Relaxed structures: F-43m NbFeSb(110) on Fddd Ag2SeO4(011)

2 cells of NbFeSb(110) on 1 of Ag2SeO4(011), with [001] along [100]; the film is strained by +0.8% and −0.8% in the plane and +0.2% along its normal. The learned potential PET-MAD placed the film on the substrate, for up to three pairs of terminations. DFT then relaxed up to 6 Å on each side of the interface, with the rest of the substrate held and the rest of the film rigid, and the same atoms of each slab alone.

The interface (24 Ag, 22 Fe, 22 Nb, 48 O, 22 Sb and 12 Se atoms), relaxed in r2SCAN+rVV10:
150
Lattice="5.9573 0 0 0 8.2914 0 0 0 60.48" pbc="T T F"
O 0.469 3.708 7.13
O 0.989 7.856 7.129
Ag 2.938 0.35 7.64
Ag 4.484 4.503 7.645
O 4.939 1.056 8.201
O 2.476 5.207 8.191
Se 1.495 3.872 8.402
Se 5.93 8.019 8.41
O 2.473 2.545 8.557
O 4.957 6.689 8.576
O 0.647 4.029 9.83
O 0.832 8.184 9.83
Ag 4.545 2.665 9.927
Ag 2.879 6.81 9.927
Ag 1.508 1.816 10.99
Ag 5.94 5.958 10.991
O 3.529 0.468 11.137
O 3.917 4.615 11.137
O 5.404 1.95 12.326
O 2.043 6.096 12.326
Se 4.468 0.583 12.501
Se 2.979 4.729 12.501
O 2.043 3.361 12.676
O 5.404 7.507 12.676
O 3.532 0.706 13.875
O 3.914 4.852 13.875
Ag 0 3.542 13.977
Ag 1.489 7.688 13.977
Ag 2.979 2.66 15.075
Ag 4.468 6.806 15.075
O 0.936 1.351 15.177
O 0.554 5.497 15.177
O 5.022 2.841 16.375
O 2.425 6.987 16.375
Se 0 1.474 16.55
Se 1.489 5.619 16.55
O 5.022 0.106 16.725
O 2.425 4.252 16.725
O 0.936 1.597 17.924
O 0.554 5.742 17.924
Ag 2.979 0.287 18.026
Ag 4.468 4.433 18.026
Ag 1.489 3.551 19.124
Ag 0 7.697 19.124
O 3.532 2.241 19.226
O 3.914 6.387 19.226
O 5.404 3.732 20.424
O 2.043 7.878 20.424
Se 4.468 2.364 20.599
Se 2.979 6.51 20.599
O 5.404 0.997 20.774
O 2.043 5.143 20.774
O 3.532 2.487 21.972
O 3.914 6.633 21.972
Ag 1.489 1.178 22.075
Ag 0 5.324 22.075
Ag 4.468 0.296 23.173
Ag 2.979 4.441 23.173
O 0.936 3.132 23.275
O 0.554 7.278 23.275
O 2.425 0.477 24.473
O 5.022 4.623 24.473
Se 0 3.255 24.648
Se 1.489 7.401 24.648
O 5.022 1.888 24.823
O 2.425 6.033 24.823
O 0.973 3.321 25.979
O 0.532 7.54 26
Ag 3.019 1.96 26.194
Ag 4.415 6.212 26.209
Ag 0.146 1.212 27.168
O 3.546 3.922 27.234
Ag 1.54 5.142 27.267
O 5.427 5.422 28.255
O 4.457 8.09 28.322
O 5.471 2.781 28.681
Se 4.409 4.112 28.686
O 2.03 6.921 28.699
O 2.267 1.357 28.815
Se 2.999 8.202 29.056
Ag 0.057 6.992 29.988
Ag 0.885 2.949 30.458
O 3.23 8.025 30.809
O 3.099 3.104 31.365
Sb 0.21 5.204 32.122
Sb 0.074 0.95 32.193
Nb 3.032 1.273 32.182
Fe 4.552 7.169 32.18
Nb 3.17 5.037 32.273
Fe 4.746 3.134 32.446
Fe 1.721 1.04 34.224
Nb 0.253 3.119 34.277
Fe 1.738 5.185 34.28
Nb 0.19 7.212 34.265
Sb 3.184 7.269 34.261
Sb 3.222 3.108 34.457
Sb 0.243 1.027 36.379
Nb 3.214 1.004 36.421
Sb 0.236 5.172 36.398
Nb 3.208 5.207 36.422
Fe 4.683 7.25 36.387
Fe 4.699 3.096 36.453
Fe 1.717 1.03 38.499
Nb 0.228 3.102 38.499
Sb 3.212 3.104 38.499
Fe 1.717 5.176 38.499
Nb 0.228 7.248 38.499
Sb 3.212 7.249 38.499
Sb 0.234 1.031 40.594
Nb 3.207 1.029 40.594
Fe 4.695 3.103 40.593
Sb 0.234 5.176 40.594
Nb 3.207 5.175 40.594
Fe 4.695 7.248 40.593
Fe 1.717 1.03 42.688
Nb 0.228 3.102 42.688
Sb 3.212 3.104 42.688
Fe 1.717 5.176 42.688
Nb 0.228 7.248 42.688
Sb 3.212 7.249 42.688
Sb 0.234 1.031 44.783
Nb 3.207 1.029 44.783
Fe 4.695 3.103 44.782
Sb 0.234 5.176 44.783
Nb 3.207 5.175 44.783
Fe 4.695 7.248 44.782
Fe 1.717 1.03 46.877
Nb 0.228 3.102 46.877
Sb 3.212 3.104 46.877
Fe 1.717 5.176 46.877
Nb 0.228 7.248 46.877
Sb 3.212 7.249 46.877
Nb 3.22 1.031 48.944
Fe 4.707 3.102 48.933
Nb 3.22 5.177 48.944
Fe 4.707 7.247 48.933
Sb 0.248 1.03 49.003
Sb 0.248 5.176 49.003
Sb 3.217 3.104 51.006
Sb 3.217 7.25 51.006
Fe 1.774 1.03 51.076
Nb 0.239 3.103 51.141
Fe 1.774 5.176 51.076
Nb 0.239 7.249 51.141
Fe 4.702 3.101 52.977
Fe 4.702 7.247 52.977
Nb 3.275 1.032 53.052
Nb 3.275 5.178 53.052
Sb 0.324 1.029 53.339
Sb 0.324 5.175 53.339

The strained slab of F-43m NbFeSb(110) alone (22 Fe, 22 Nb and 22 Sb atoms), relaxed in r2SCAN+rVV10:
66
Lattice="5.9573 0 0 0 8.2914 0 0 0 34.56" pbc="T T F"
Sb 0.294 1.022 6.64
Sb 0.294 5.168 6.639
Nb 3.2 1.022 6.947
Nb 3.2 5.168 6.947
Fe 4.65 3.095 6.977
Fe 4.65 7.24 6.977
Nb 0.157 3.095 8.833
Nb 0.157 7.24 8.833
Fe 1.729 1.022 8.865
Fe 1.728 5.168 8.865
Sb 3.153 3.095 8.969
Sb 3.153 7.241 8.969
Sb 0.218 1.022 10.974
Nb 3.194 1.022 11.024
Fe 4.665 3.095 11.016
Sb 0.218 5.168 10.974
Nb 3.194 5.168 11.024
Fe 4.665 7.24 11.016
Fe 1.69 1.022 13.092
Nb 0.201 3.094 13.092
Sb 3.185 3.096 13.092
Fe 1.69 5.168 13.092
Nb 0.201 7.24 13.092
Sb 3.185 7.241 13.092
Sb 0.207 1.023 15.187
Nb 3.18 1.021 15.187
Fe 4.668 3.095 15.187
Sb 0.207 5.168 15.187
Nb 3.18 5.167 15.187
Fe 4.668 7.24 15.187
Fe 1.69 1.022 17.281
Nb 0.201 3.094 17.282
Sb 3.185 3.096 17.282
Fe 1.69 5.168 17.281
Nb 0.201 7.24 17.282
Sb 3.185 7.241 17.282
Sb 0.207 1.023 19.376
Nb 3.18 1.021 19.376
Fe 4.668 3.095 19.376
Sb 0.207 5.168 19.376
Nb 3.18 5.167 19.376
Fe 4.668 7.24 19.376
Fe 1.69 1.022 21.471
Nb 0.201 3.094 21.471
Sb 3.185 3.096 21.471
Fe 1.69 5.168 21.471
Nb 0.201 7.24 21.471
Sb 3.185 7.241 21.471
Nb 3.193 1.023 23.537
Fe 4.68 3.094 23.527
Nb 3.193 5.169 23.537
Fe 4.68 7.239 23.527
Sb 0.221 1.022 23.596
Sb 0.221 5.168 23.596
Sb 3.19 3.096 25.6
Sb 3.19 7.242 25.6
Fe 1.747 1.022 25.67
Nb 0.212 3.095 25.734
Fe 1.747 5.168 25.67
Nb 0.212 7.241 25.734
Nb 3.248 1.024 27.645
Fe 4.675 3.093 27.57
Nb 3.248 5.17 27.645
Fe 4.675 7.239 27.57
Sb 0.297 1.021 27.933
Sb 0.297 5.167 27.933
